Relaxed structures from a DFT study of CH3NCH2O adsorbed on Cu(111)

They can include metastable forms and reference structures, such as a clean host or a free molecule. Learned potentials proposed many of the starting structures, and made any amorphous part.

A slab (C2Cu64H5NO), relaxed in rev-vdW-DF2 with the first 32 atoms held:
73
Lattice="10.2041 0 0 -5.102 8.837 0 0 0 22.5" pbc="T T F"
Cu 1.276 0.736 6
Cu 3.826 0.736 6
Cu 6.378 0.736 6
Cu 8.929 0.736 6
Cu 0 2.946 6
Cu 2.551 2.946 6
Cu 5.102 2.946 6
Cu 7.653 2.946 6
Cu -1.276 5.155 6
Cu 1.275 5.155 6
Cu 3.826 5.155 6
Cu 6.378 5.155 6
Cu -2.551 7.364 6
Cu 0 7.364 6
Cu 2.551 7.364 6
Cu 5.102 7.364 6
Cu 0 0 8.083
Cu 2.551 0 8.083
Cu 5.102 0 8.083
Cu 7.653 0 8.083
Cu -1.276 2.209 8.083
Cu 1.275 2.209 8.083
Cu 3.826 2.209 8.083
Cu 6.378 2.209 8.083
Cu -2.551 4.418 8.083
Cu 0 4.418 8.083
Cu 2.551 4.418 8.083
Cu 5.102 4.418 8.083
Cu -3.827 6.628 8.083
Cu -1.276 6.628 8.083
Cu 1.276 6.628 8.083
Cu 3.826 6.628 8.083
Cu 5.085 1.501 10.118
Cu 7.632 1.503 10.133
Cu -1.296 3.691 10.145
Cu 1.242 3.683 10.145
Cu 3.796 3.687 10.141
Cu -0.029 5.902 10.138
Cu 2.519 5.904 10.143
Cu -1.311 8.109 10.138
Cu 1.242 8.129 10.126
Cu 3.801 8.113 10.137
Cu 0.004 1.456 10.198
Cu 2.499 1.461 10.175
Cu 6.358 3.741 10.185
Cu -2.586 5.928 10.194
Cu 5.076 5.894 10.158
Cu -3.857 8.103 10.192
Cu 3.87 0.801 12.136
Cu 6.354 0.771 12.197
Cu 8.853 0.769 12.202
Cu -0.031 2.931 12.223
Cu 2.495 2.931 12.197
Cu 5.071 2.974 12.191
Cu 7.623 2.978 12.213
Cu 1.222 5.147 12.214
Cu 3.712 5.112 12.18
Cu -1.281 5.153 12.198
Cu 0.004 7.374 12.18
Cu 2.451 7.38 12.183
Cu 4.903 7.375 12.164
Cu 6.354 5.179 12.324
Cu -2.458 7.412 12.263
Cu 1.213 0.676 12.417
O 5.564 6.405 13.732
N -3.17 8.282 13.906
H 3.411 0.895 14.395
C -3.983 7.277 14.608
C 2.775 0.14 14.889
H 5.46 7.788 15.237
H -3.314 6.693 15.275
H -1.663 8.271 15.422
H 2.159 0.671 15.638

A slab (C2Cu64H5NO), relaxed in rev-vdW-DF2 with the first 32 atoms held:
73
Lattice="10.2041 0 0 -5.102 8.837 0 0 0 22.5" pbc="T T F"
Cu 1.276 0.736 6
Cu 3.826 0.736 6
Cu 6.378 0.736 6
Cu 8.929 0.736 6
Cu 0 2.946 6
Cu 2.551 2.946 6
Cu 5.102 2.946 6
Cu 7.653 2.946 6
Cu -1.276 5.155 6
Cu 1.275 5.155 6
Cu 3.826 5.155 6
Cu 6.378 5.155 6
Cu -2.551 7.364 6
Cu 0 7.364 6
Cu 2.551 7.364 6
Cu 5.102 7.364 6
Cu 0 0 8.083
Cu 2.551 0 8.083
Cu 5.102 0 8.083
Cu 7.653 0 8.083
Cu -1.276 2.209 8.083
Cu 1.275 2.209 8.083
Cu 3.826 2.209 8.083
Cu 6.378 2.209 8.083
Cu -2.551 4.418 8.083
Cu 0 4.418 8.083
Cu 2.551 4.418 8.083
Cu 5.102 4.418 8.083
Cu -3.827 6.628 8.083
Cu -1.276 6.628 8.083
Cu 1.276 6.628 8.083
Cu 3.826 6.628 8.083
Cu 2.529 1.492 10.141
Cu 5.087 1.474 10.133
Cu -1.307 3.707 10.138
Cu 1.255 3.7 10.144
Cu 3.817 3.694 10.126
Cu 6.359 3.68 10.118
Cu -0.028 5.915 10.146
Cu 2.529 5.91 10.14
Cu 5.074 5.914 10.138
Cu 1.246 8.111 10.146
Cu -0.035 1.493 10.153
Cu 7.662 1.457 10.185
Cu -2.588 5.943 10.171
Cu -3.861 8.125 10.188
Cu -1.339 8.106 10.197
Cu 3.828 8.111 10.195
Cu 6.35 5.079 12.132
Cu 6.358 0.745 12.214
Cu 3.833 0.781 12.202
Cu 1.323 0.906 12.158
Cu 5.081 2.944 12.196
Cu 2.552 3.024 12.184
Cu 7.635 2.953 12.192
Cu -0.037 3.064 12.174
Cu 3.774 5.14 12.18
Cu -1.322 5.208 12.197
Cu 1.235 5.204 12.213
Cu -0.056 7.394 12.223
Cu 2.494 7.368 12.201
Cu 8.901 0.728 12.322
Cu 5.038 7.243 12.268
Cu -2.631 7.458 12.403
O 0.157 0.81 13.729
N -4.044 7.439 13.903
H 6.704 5.442 14.398
C -4.506 8.647 14.603
C 6.357 6.367 14.89
H 1.425 0.217 15.223
H 4.866 8.36 15.28
H 5.419 6.136 15.427
H -3.08 6.651 15.635
